Relaxed structures from a DFT study of HCl adsorbed on bare Nb(110)

They can include metastable forms and reference structures, such as a clean host or a free molecule. Learned potentials proposed many of the starting structures, and made any amorphous part.

A slab (ClHNb64), relaxed in r2SCAN+rVV10 with the first 32 atoms held:
66
Lattice="11.4108 0 0 -3.8036 10.7582 0 0 0 24" pbc="T T F"
Nb 0.951 1.345 5
Nb 3.804 1.345 5
Nb 6.656 1.345 5
Nb 9.509 1.345 5
Nb 0 4.034 5
Nb 2.853 4.034 5
Nb 5.705 4.034 5
Nb 8.558 4.034 5
Nb -0.951 6.724 5
Nb 1.902 6.724 5
Nb 4.755 6.724 5
Nb 7.607 6.724 5
Nb -1.902 9.413 5
Nb 0.951 9.413 5
Nb 3.804 9.413 5
Nb 6.656 9.413 5
Nb 0 0 7.329
Nb 2.853 0 7.329
Nb 5.705 0 7.329
Nb 8.558 0 7.329
Nb -0.951 2.689 7.329
Nb 1.902 2.689 7.329
Nb 4.755 2.689 7.329
Nb 7.607 2.689 7.329
Nb -1.902 5.379 7.329
Nb 0.951 5.379 7.329
Nb 3.804 5.379 7.329
Nb 6.656 5.379 7.329
Nb -2.853 8.069 7.329
Nb 0 8.069 7.329
Nb 2.853 8.069 7.329
Nb 5.705 8.069 7.329
Nb 0.954 1.348 9.632
Nb 9.524 1.334 9.643
Nb -0.011 4.024 9.63
Nb -1.917 9.424 9.648
Nb 3.81 9.427 9.63
Nb 6.654 9.41 9.632
Nb 3.801 1.345 9.656
Nb 6.665 1.34 9.657
Nb 2.859 4.036 9.694
Nb 5.713 4.029 9.69
Nb 8.566 4.028 9.657
Nb -0.958 6.734 9.673
Nb 1.891 6.732 9.713
Nb 4.755 6.717 9.694
Nb 7.606 6.726 9.655
Nb 0.939 9.417 9.674
Nb 2.818 0.025 11.889
Nb 7.684 2.635 11.889
Nb -0.907 2.675 11.9
Nb 1.896 2.679 11.869
Nb 4.783 2.708 11.943
Nb 0.861 5.334 11.942
Nb 6.649 5.346 11.942
Nb -1.893 5.371 11.88
Nb -0.088 8.131 11.913
Nb 5.714 8.077 11.87
Nb 8.523 8.093 11.889
Nb 2.864 8.168 11.942
Nb 4.783 10.721 11.9
Nb -3.8 10.756 11.891
Nb 1.912 10.753 11.88
Nb 3.81 5.374 11.954
H 6.279 3.629 12.973
Cl 2.139 6.555 13.762

A slab (ClHNb64), relaxed in r2SCAN+rVV10 with the first 32 atoms held:
66
Lattice="11.4108 0 0 -3.8036 10.7582 0 0 0 24" pbc="T T F"
Nb 0.951 1.345 5
Nb 3.804 1.345 5
Nb 6.656 1.345 5
Nb 9.509 1.345 5
Nb 0 4.034 5
Nb 2.853 4.034 5
Nb 5.705 4.034 5
Nb 8.558 4.034 5
Nb -0.951 6.724 5
Nb 1.902 6.724 5
Nb 4.755 6.724 5
Nb 7.607 6.724 5
Nb -1.902 9.413 5
Nb 0.951 9.413 5
Nb 3.804 9.413 5
Nb 6.656 9.413 5
Nb 0 0 7.329
Nb 2.853 0 7.329
Nb 5.705 0 7.329
Nb 8.558 0 7.329
Nb -0.951 2.689 7.329
Nb 1.902 2.689 7.329
Nb 4.755 2.689 7.329
Nb 7.607 2.689 7.329
Nb -1.902 5.379 7.329
Nb 0.951 5.379 7.329
Nb 3.804 5.379 7.329
Nb 6.656 5.379 7.329
Nb -2.853 8.069 7.329
Nb 0 8.069 7.329
Nb 2.853 8.069 7.329
Nb 5.705 8.069 7.329
Nb 0.948 1.348 9.638
Nb 9.514 1.338 9.638
Nb 0.008 4.032 9.635
Nb 2.848 4.02 9.638
Nb -1.92 9.425 9.645
Nb 6.658 9.428 9.619
Nb 3.801 1.348 9.653
Nb 6.661 1.338 9.66
Nb 5.725 4.032 9.677
Nb 8.578 4.026 9.654
Nb -0.956 6.73 9.671
Nb 1.91 6.727 9.703
Nb 4.757 6.722 9.722
Nb 7.602 6.719 9.682
Nb 0.937 9.422 9.672
Nb 3.799 9.409 9.675
Nb 2.799 0.045 11.904
Nb 5.669 0.008 11.892
Nb 11.395 0.011 11.892
Nb -0.917 2.688 11.881
Nb 1.9 2.693 11.889
Nb 4.773 2.675 11.885
Nb 7.666 2.672 11.892
Nb 3.812 5.272 11.943
Nb 6.748 5.326 11.922
Nb -1.883 5.357 11.89
Nb 0.978 5.392 11.916
Nb -0.053 8.125 11.893
Nb 5.759 8.139 11.946
Nb 8.516 8.094 11.893
Nb 4.751 10.744 11.87
Nb 2.826 8.073 11.997
H 1.326 7.119 12.98
Cl 4.53 6.87 13.771

A slab (ClHNb64), relaxed in r2SCAN+rVV10 with the first 32 atoms held:
66
Lattice="11.4108 0 0 -3.8036 10.7582 0 0 0 24" pbc="T T F"
Nb 0.951 1.345 5
Nb 3.804 1.345 5
Nb 6.656 1.345 5
Nb 9.509 1.345 5
Nb 0 4.034 5
Nb 2.853 4.034 5
Nb 5.705 4.034 5
Nb 8.558 4.034 5
Nb -0.951 6.724 5
Nb 1.902 6.724 5
Nb 4.755 6.724 5
Nb 7.607 6.724 5
Nb -1.902 9.413 5
Nb 0.951 9.413 5
Nb 3.804 9.413 5
Nb 6.656 9.413 5
Nb 0 0 7.329
Nb 2.853 0 7.329
Nb 5.705 0 7.329
Nb 8.558 0 7.329
Nb -0.951 2.689 7.329
Nb 1.902 2.689 7.329
Nb 4.755 2.689 7.329
Nb 7.607 2.689 7.329
Nb -1.902 5.379 7.329
Nb 0.951 5.379 7.329
Nb 3.804 5.379 7.329
Nb 6.656 5.379 7.329
Nb -2.853 8.069 7.329
Nb 0 8.069 7.329
Nb 2.853 8.069 7.329
Nb 5.705 8.069 7.329
Nb 9.51 1.34 9.64
Nb 0.942 1.357 9.64
Nb 3.797 1.357 9.648
Nb 0 4.029 9.632
Nb 8.579 4.017 9.648
Nb -1.921 9.425 9.641
Nb 6.648 9.421 9.634
Nb 6.661 1.337 9.652
Nb 2.853 4.033 9.651
Nb 5.733 4.021 9.681
Nb -0.949 6.722 9.672
Nb 1.899 6.731 9.694
Nb 4.759 6.718 9.733
Nb 7.617 6.714 9.681
Nb 0.933 9.425 9.669
Nb 3.796 9.411 9.67
Nb 2.806 0.047 11.886
Nb 5.666 0.031 11.893
Nb 11.374 0.009 11.883
Nb 7.67 2.649 11.906
Nb -0.914 2.678 11.893
Nb 1.907 2.711 11.884
Nb 4.79 2.656 11.882
Nb -1.867 5.331 11.902
Nb 6.778 5.301 11.949
Nb 0.947 5.386 11.925
Nb -0.074 8.126 11.896
Nb 2.74 8.116 11.931
Nb 8.548 8.083 11.854
Nb 4.749 10.745 11.886
Nb 3.803 5.334 11.971
Nb 5.721 8.123 11.962
H 2.367 6.364 12.963
Cl 5.298 6.4 13.786

A slab (ClHNb64), relaxed in r2SCAN+rVV10 with the first 32 atoms held:
66
Lattice="11.4108 0 0 -3.8036 10.7582 0 0 0 24" pbc="T T F"
Nb 0.951 1.345 5
Nb 3.804 1.345 5
Nb 6.656 1.345 5
Nb 9.509 1.345 5
Nb 0 4.034 5
Nb 2.853 4.034 5
Nb 5.705 4.034 5
Nb 8.558 4.034 5
Nb -0.951 6.724 5
Nb 1.902 6.724 5
Nb 4.755 6.724 5
Nb 7.607 6.724 5
Nb -1.902 9.413 5
Nb 0.951 9.413 5
Nb 3.804 9.413 5
Nb 6.656 9.413 5
Nb 0 0 7.329
Nb 2.853 0 7.329
Nb 5.705 0 7.329
Nb 8.558 0 7.329
Nb -0.951 2.689 7.329
Nb 1.902 2.689 7.329
Nb 4.755 2.689 7.329
Nb 7.607 2.689 7.329
Nb -1.902 5.379 7.329
Nb 0.951 5.379 7.329
Nb 3.804 5.379 7.329
Nb 6.656 5.379 7.329
Nb -2.853 8.069 7.329
Nb 0 8.069 7.329
Nb 2.853 8.069 7.329
Nb 5.705 8.069 7.329
Nb 0.954 1.342 9.638
Nb 3.799 1.351 9.638
Nb 0.019 4.023 9.645
Nb 2.851 4.019 9.619
Nb -1.909 9.415 9.635
Nb 6.662 9.428 9.638
Nb 9.511 1.341 9.653
Nb 6.652 1.351 9.66
Nb 5.71 4.039 9.675
Nb 8.572 4.026 9.672
Nb -0.945 6.718 9.671
Nb 1.907 6.729 9.681
Nb 4.752 6.726 9.721
Nb 7.598 6.721 9.703
Nb 0.931 9.422 9.654
Nb 3.784 9.416 9.677
Nb 2.819 0.002 11.881
Nb 5.647 0.018 11.892
Nb 8.539 0.015 11.885
Nb -0.897 2.645 11.903
Nb 1.918 2.678 11.892
Nb 4.758 2.704 11.87
Nb 7.644 2.681 11.892
Nb -1.849 5.323 11.893
Nb 3.751 5.309 11.946
Nb 0.993 5.354 11.893
Nb -0.019 8.091 11.89
Nb 2.762 8.121 11.922
Nb 8.531 8.056 11.916
Nb 5.698 8.176 11.943
Nb -3.801 10.755 11.889
Nb 6.683 5.375 11.997
H 8.182 6.329 12.979
Cl 4.976 6.58 13.771

A slab (ClHNb64), relaxed in rev-vdW-DF2 with the first 32 atoms held:
66
Lattice="11.4062 0 0 -3.8021 10.7539 0 0 0 23.9904" pbc="T T F"
Nb 0.951 1.345 4.998
Nb 3.803 1.345 4.998
Nb 6.653 1.345 4.998
Nb 9.505 1.345 4.998
Nb 0 4.032 4.998
Nb 2.852 4.032 4.998
Nb 5.703 4.032 4.998
Nb 8.555 4.032 4.998
Nb -0.951 6.721 4.998
Nb 1.901 6.721 4.998
Nb 4.753 6.721 4.998
Nb 7.604 6.721 4.998
Nb -1.901 9.409 4.998
Nb 0.951 9.409 4.998
Nb 3.803 9.409 4.998
Nb 6.653 9.409 4.998
Nb 0 0 7.326
Nb 2.852 0 7.326
Nb 5.703 0 7.326
Nb 8.555 0 7.326
Nb -0.951 2.688 7.326
Nb 1.901 2.688 7.326
Nb 4.753 2.688 7.326
Nb 7.604 2.688 7.326
Nb -1.901 5.377 7.326
Nb 0.951 5.377 7.326
Nb 3.803 5.377 7.326
Nb 6.653 5.377 7.326
Nb -2.852 8.066 7.326
Nb 0 8.066 7.326
Nb 2.852 8.066 7.326
Nb 5.703 8.066 7.326
Nb 0.95 1.344 9.661
Nb 3.803 1.343 9.666
Nb 6.655 1.339 9.668
Nb 9.503 1.343 9.663
Nb -0.001 4.033 9.665
Nb 2.852 4.033 9.661
Nb 5.707 4.032 9.662
Nb 8.554 4.036 9.667
Nb -0.956 6.721 9.667
Nb 1.899 6.724 9.661
Nb 4.755 6.725 9.676
Nb 7.596 6.728 9.677
Nb -1.901 9.407 9.663
Nb 0.954 9.41 9.667
Nb 3.811 9.404 9.677
Nb 6.651 9.406 9.677
Nb 2.851 0 11.902
Nb 5.687 0.01 11.91
Nb 8.548 0.01 11.898
Nb -0.95 2.688 11.902
Nb 1.9 2.687 11.897
Nb 4.751 2.689 11.904
Nb 7.604 2.688 11.902
Nb -1.887 5.365 11.91
Nb 0.952 5.375 11.903
Nb 3.804 5.379 11.877
Nb 6.657 5.365 11.892
Nb -2.839 8.062 11.898
Nb -0.002 8.065 11.902
Nb 2.839 8.064 11.892
Nb 7.6 10.747 11.884
Nb 5.708 8.072 12.023
Cl 5.725 8.098 14.793
H 4.968 7.036 14.909

A slab (ClHNb64), relaxed in vdW-DF2 with the first 32 atoms held:
66
Lattice="11.7131 0 0 -3.9044 11.0433 0 0 0 24.636" pbc="T T F"
Nb 0.976 1.381 5.133
Nb 3.905 1.381 5.133
Nb 6.832 1.381 5.133
Nb 9.761 1.381 5.133
Nb 0 4.141 5.133
Nb 2.929 4.141 5.133
Nb 5.856 4.141 5.133
Nb 8.785 4.141 5.133
Nb -0.976 6.902 5.133
Nb 1.952 6.902 5.133
Nb 4.881 6.902 5.133
Nb 7.809 6.902 5.133
Nb -1.952 9.662 5.133
Nb 0.976 9.662 5.133
Nb 3.905 9.662 5.133
Nb 6.832 9.662 5.133
Nb 0 0 7.523
Nb 2.929 0 7.523
Nb 5.856 0 7.523
Nb 8.785 0 7.523
Nb -0.976 2.76 7.523
Nb 1.952 2.76 7.523
Nb 4.881 2.76 7.523
Nb 7.809 2.76 7.523
Nb -1.952 5.521 7.523
Nb 0.976 5.521 7.523
Nb 3.905 5.521 7.523
Nb 6.832 5.521 7.523
Nb -2.929 8.283 7.523
Nb 0 8.283 7.523
Nb 2.929 8.283 7.523
Nb 5.856 8.283 7.523
Nb 0.976 1.38 9.918
Nb 3.905 1.38 9.921
Nb 6.833 1.378 9.922
Nb 9.759 1.38 9.919
Nb 0 4.141 9.921
Nb 2.928 4.141 9.918
Nb 5.859 4.141 9.918
Nb 8.785 4.143 9.922
Nb -0.979 6.901 9.922
Nb 1.951 6.904 9.918
Nb 4.884 6.907 9.931
Nb 7.804 6.906 9.929
Nb -1.952 9.661 9.919
Nb 0.978 9.663 9.922
Nb 3.909 9.66 9.929
Nb 6.829 9.658 9.933
Nb 2.93 0.002 12.21
Nb 5.844 0.008 12.215
Nb 8.778 0.012 12.201
Nb -0.975 2.763 12.21
Nb 1.952 2.761 12.206
Nb 4.879 2.76 12.211
Nb 7.808 2.761 12.211
Nb -1.94 5.512 12.215
Nb 0.975 5.52 12.211
Nb 3.905 5.522 12.19
Nb 6.837 5.509 12.198
Nb -2.915 8.28 12.201
Nb 0 8.282 12.211
Nb 2.915 8.282 12.198
Nb 7.808 11.042 12.193
Nb 5.858 8.284 12.291
Cl 5.919 8.37 15.419
H 5.188 7.339 15.711

A slab (ClHNb64), relaxed in RPBE with the first 32 atoms held:
66
Lattice="11.5317 0 0 -3.8439 10.8722 0 0 0 24.2544" pbc="T T F"
Nb 0.961 1.359 5.053
Nb 3.844 1.359 5.053
Nb 6.727 1.359 5.053
Nb 9.61 1.359 5.053
Nb 0 4.077 5.053
Nb 2.883 4.077 5.053
Nb 5.766 4.077 5.053
Nb 8.649 4.077 5.053
Nb -0.961 6.795 5.053
Nb 1.922 6.795 5.053
Nb 4.805 6.795 5.053
Nb 7.688 6.795 5.053
Nb -1.922 9.513 5.053
Nb 0.961 9.513 5.053
Nb 3.844 9.513 5.053
Nb 6.727 9.513 5.053
Nb 0 0 7.407
Nb 2.883 0 7.407
Nb 5.766 0 7.407
Nb 8.649 0 7.407
Nb -0.961 2.717 7.407
Nb 1.922 2.717 7.407
Nb 4.805 2.717 7.407
Nb 7.688 2.717 7.407
Nb -1.922 5.436 7.407
Nb 0.961 5.436 7.407
Nb 3.844 5.436 7.407
Nb 6.727 5.436 7.407
Nb -2.883 8.155 7.407
Nb 0 8.155 7.407
Nb 2.883 8.155 7.407
Nb 5.766 8.155 7.407
Nb 0.961 1.359 9.768
Nb 3.844 1.359 9.769
Nb 6.727 1.359 9.771
Nb 9.61 1.359 9.769
Nb 0 4.077 9.768
Nb 2.882 4.076 9.767
Nb 5.765 4.078 9.77
Nb 8.649 4.077 9.769
Nb -0.961 6.795 9.77
Nb 1.923 6.795 9.77
Nb 4.805 6.795 9.768
Nb 7.687 6.795 9.769
Nb -1.922 9.513 9.769
Nb 0.961 9.513 9.77
Nb 3.845 9.512 9.77
Nb 6.727 9.514 9.767
Nb 0 -0.001 12.014
Nb 2.882 0 12.014
Nb 5.765 0 12.013
Nb 8.651 0 12.013
Nb -0.96 2.718 12.014
Nb 1.922 2.719 12.014
Nb 4.802 2.719 12.014
Nb 7.689 2.718 12.013
Nb -1.922 5.435 12.013
Nb 0.962 5.434 12.013
Nb 3.845 5.437 12.018
Nb 6.721 5.44 12.016
Nb -2.884 8.156 12.013
Nb 0 8.155 12.013
Nb 2.889 8.15 12.017
Nb 5.766 8.153 12.018
H 4.858 6.794 14.812
Cl 4.887 6.817 16.123

A slab (ClHNb64), relaxed in rev-vdW-DF2 with the first 32 atoms held:
66
Lattice="11.4062 0 0 -3.8021 10.7539 0 0 0 23.9904" pbc="T T F"
Nb 0.951 1.345 4.998
Nb 3.803 1.345 4.998
Nb 6.653 1.345 4.998
Nb 9.505 1.345 4.998
Nb 0 4.032 4.998
Nb 2.852 4.032 4.998
Nb 5.703 4.032 4.998
Nb 8.555 4.032 4.998
Nb -0.951 6.721 4.998
Nb 1.901 6.721 4.998
Nb 4.753 6.721 4.998
Nb 7.604 6.721 4.998
Nb -1.901 9.409 4.998
Nb 0.951 9.409 4.998
Nb 3.803 9.409 4.998
Nb 6.653 9.409 4.998
Nb 0 0 7.326
Nb 2.852 0 7.326
Nb 5.703 0 7.326
Nb 8.555 0 7.326
Nb -0.951 2.688 7.326
Nb 1.901 2.688 7.326
Nb 4.753 2.688 7.326
Nb 7.604 2.688 7.326
Nb -1.901 5.377 7.326
Nb 0.951 5.377 7.326
Nb 3.803 5.377 7.326
Nb 6.653 5.377 7.326
Nb -2.852 8.066 7.326
Nb 0 8.066 7.326
Nb 2.852 8.066 7.326
Nb 5.703 8.066 7.326
Nb 0.949 1.347 9.646
Nb 9.509 1.338 9.645
Nb 0.009 4.03 9.642
Nb 2.849 4.019 9.643
Nb 6.656 9.422 9.626
Nb 3.802 1.345 9.659
Nb 6.657 1.337 9.665
Nb 5.719 4.031 9.68
Nb 8.571 4.026 9.659
Nb -0.956 6.727 9.674
Nb 1.91 6.724 9.706
Nb 4.755 6.72 9.724
Nb 7.598 6.718 9.684
Nb -1.919 9.42 9.652
Nb 0.938 9.416 9.676
Nb 3.8 9.405 9.677
Nb 2.804 0.04 11.909
Nb 5.673 0.005 11.901
Nb 11.386 0.009 11.896
Nb -0.919 2.689 11.886
Nb 1.903 2.694 11.894
Nb 4.771 2.676 11.894
Nb 7.654 2.672 11.896
Nb 6.74 5.325 11.92
Nb -1.881 5.358 11.895
Nb 0.981 5.388 11.922
Nb -0.057 8.119 11.899
Nb 8.514 8.088 11.901
Nb 4.747 10.737 11.879
Nb 3.815 5.281 11.952
Nb 2.82 8.076 11.998
Nb 5.752 8.125 11.954
H 1.321 7.122 12.99
Cl 4.465 6.916 13.794

A slab (ClHNb64), relaxed in vdW-DF2 with the first 32 atoms held:
66
Lattice="11.7131 0 0 -3.9044 11.0433 0 0 0 24.636" pbc="T T F"
Nb 0.976 1.381 5.133
Nb 3.905 1.381 5.133
Nb 6.832 1.381 5.133
Nb 9.761 1.381 5.133
Nb 0 4.141 5.133
Nb 2.929 4.141 5.133
Nb 5.856 4.141 5.133
Nb 8.785 4.141 5.133
Nb -0.976 6.902 5.133
Nb 1.952 6.902 5.133
Nb 4.881 6.902 5.133
Nb 7.809 6.902 5.133
Nb -1.952 9.662 5.133
Nb 0.976 9.662 5.133
Nb 3.905 9.662 5.133
Nb 6.832 9.662 5.133
Nb 0 0 7.523
Nb 2.929 0 7.523
Nb 5.856 0 7.523
Nb 8.785 0 7.523
Nb -0.976 2.76 7.523
Nb 1.952 2.76 7.523
Nb 4.881 2.76 7.523
Nb 7.809 2.76 7.523
Nb -1.952 5.521 7.523
Nb 0.976 5.521 7.523
Nb 3.905 5.521 7.523
Nb 6.832 5.521 7.523
Nb -2.929 8.283 7.523
Nb 0 8.283 7.523
Nb 2.929 8.283 7.523
Nb 5.856 8.283 7.523
Nb 0.976 1.383 9.902
Nb 3.903 1.383 9.915
Nb 6.838 1.372 9.92
Nb 9.767 1.372 9.899
Nb 0.012 4.139 9.897
Nb 2.927 4.13 9.902
Nb 5.872 4.139 9.933
Nb 8.805 4.132 9.912
Nb -0.981 6.908 9.929
Nb 7.802 6.9 9.938
Nb -1.971 9.674 9.907
Nb 0.961 9.67 9.927
Nb 3.9 9.659 9.932
Nb 6.833 9.674 9.886
Nb 1.96 6.906 9.96
Nb 4.88 6.902 9.989
Nb 2.877 0.038 12.212
Nb 11.694 0.001 12.202
Nb 7.865 2.741 12.202
Nb -0.94 2.764 12.19
Nb 1.961 2.776 12.202
Nb 4.896 2.751 12.201
Nb -1.928 5.501 12.201
Nb 1.007 5.536 12.229
Nb 6.938 5.457 12.21
Nb -0.06 8.34 12.204
Nb 8.74 8.307 12.209
Nb 1.924 11.039 12.205
Nb 4.876 11.024 12.183
Nb 3.924 5.415 12.27
Nb 2.868 8.308 12.31
Nb 5.901 8.346 12.274
H 1.336 7.316 13.295
Cl 4.542 7.125 14.189

A slab (ClHNb64), relaxed in RPBE with the first 32 atoms held:
66
Lattice="11.5317 0 0 -3.8439 10.8722 0 0 0 24.2544" pbc="T T F"
Nb 0.961 1.359 5.053
Nb 3.844 1.359 5.053
Nb 6.727 1.359 5.053
Nb 9.61 1.359 5.053
Nb 0 4.077 5.053
Nb 2.883 4.077 5.053
Nb 5.766 4.077 5.053
Nb 8.649 4.077 5.053
Nb -0.961 6.795 5.053
Nb 1.922 6.795 5.053
Nb 4.805 6.795 5.053
Nb 7.688 6.795 5.053
Nb -1.922 9.513 5.053
Nb 0.961 9.513 5.053
Nb 3.844 9.513 5.053
Nb 6.727 9.513 5.053
Nb 0 0 7.407
Nb 2.883 0 7.407
Nb 5.766 0 7.407
Nb 8.649 0 7.407
Nb -0.961 2.717 7.407
Nb 1.922 2.717 7.407
Nb 4.805 2.717 7.407
Nb 7.688 2.717 7.407
Nb -1.922 5.436 7.407
Nb 0.961 5.436 7.407
Nb 3.844 5.436 7.407
Nb 6.727 5.436 7.407
Nb -2.883 8.155 7.407
Nb 0 8.155 7.407
Nb 2.883 8.155 7.407
Nb 5.766 8.155 7.407
Nb 0.96 1.362 9.747
Nb 9.615 1.352 9.746
Nb 0.01 4.075 9.743
Nb 2.881 4.064 9.747
Nb 6.728 9.526 9.729
Nb 3.843 1.361 9.76
Nb 6.731 1.352 9.767
Nb 5.781 4.076 9.78
Nb 8.666 4.07 9.76
Nb -0.966 6.8 9.777
Nb 1.931 6.797 9.805
Nb 4.807 6.794 9.828
Nb 7.681 6.793 9.784
Nb -1.939 9.523 9.752
Nb 0.949 9.519 9.776
Nb 3.84 9.508 9.78
Nb 2.834 0.04 12.017
Nb 5.734 0.001 12.009
Nb 11.512 0.003 12.007
Nb -0.928 2.721 11.995
Nb 1.927 2.728 12.004
Nb 4.82 2.708 12.005
Nb 7.742 2.7 12.008
Nb -1.903 5.417 12.008
Nb 6.825 5.378 12.025
Nb 0.993 5.452 12.033
Nb -0.048 8.205 12.009
Nb 8.606 8.179 12.011
Nb 4.801 10.854 11.988
Nb 3.857 5.342 12.072
Nb 2.845 8.159 12.117
Nb 5.809 8.216 12.074
H 1.329 7.2 13.103
Cl 4.507 6.998 13.949
